Relaxed structures: SnSb2Te4 on BiBrTe

In the stack, the two sheets are strained by up to about 3% to share a cell.

The stack (Bi7Br7Sb14Sn7Te35), relaxed in r2SCAN+rVV10:
70
Lattice="11.3786 0 0 5.6893 9.8541 0 0 0 32.2771" pbc="T T F"
Br 4.88 0.936 7.01
Br 12.195 2.348 7.008
Br 8.127 3.754 7.011
Br 4.061 5.161 7.01
Br 11.378 6.568 7.011
Br 7.313 7.974 7.006
Br 14.628 9.39 7.008
Bi 7.315 1.409 8.833
Bi 3.254 2.811 8.827
Bi 10.562 4.217 8.818
Bi 6.501 5.632 8.831
Bi 13.823 7.044 8.817
Bi 9.747 8.451 8.825
Bi 5.69 9.853 8.832
Te 13.016 4.701 10.545
Te 2.437 0.468 10.587
Te 9.762 1.869 10.582
Te 5.692 3.289 10.587
Te 8.937 6.085 10.565
Te 4.875 7.519 10.583
Te 12.174 8.918 10.565
Te 0.303 0.169 14.187
Te 4.377 1.577 14.187
Te 8.424 2.995 14.192
Te 12.484 4.384 14.233
Te 5.19 5.785 14.193
Te 9.259 7.231 14.212
Te 13.334 8.61 14.211
Sb 9.254 0.638 15.866
Sb 1.936 2.041 15.871
Sb 6 3.455 15.86
Sb 10.061 4.858 15.88
Sb 14.132 6.274 15.879
Sb 6.81 7.681 15.867
Sb 10.87 9.087 15.871
Te 10.877 2.518 17.845
Te 7.621 5.333 17.849
Te 11.689 6.739 17.844
Te 15.752 8.148 17.842
Te 8.439 9.552 17.843
Te 6.815 1.109 17.855
Te 3.559 3.921 17.85
Sn 4.375 1.58 19.746
Sn 8.435 2.985 19.745
Sn 12.502 4.393 19.746
Sn 5.188 5.797 19.748
Sn 9.248 7.206 19.749
Sn 13.313 8.62 19.748
Sn 0.311 0.171 19.752
Te 9.252 0.639 21.643
Te 1.934 2.046 21.643
Te 5.999 3.455 21.643
Te 10.063 4.864 21.645
Te 14.127 6.269 21.644
Te 6.812 7.679 21.642
Te 10.877 9.085 21.644
Sb 6.811 1.107 23.628
Sb 10.876 2.517 23.627
Sb 3.56 3.925 23.628
Sb 7.626 5.331 23.628
Sb 11.689 6.739 23.626
Sb 15.751 8.147 23.627
Sb 8.438 9.555 23.628
Te 0.31 0.17 25.288
Te 4.374 1.578 25.289
Te 8.437 2.985 25.289
Te 12.501 4.393 25.29
Te 5.186 5.8 25.289
Te 9.251 7.21 25.289
Te 13.315 8.617 25.289
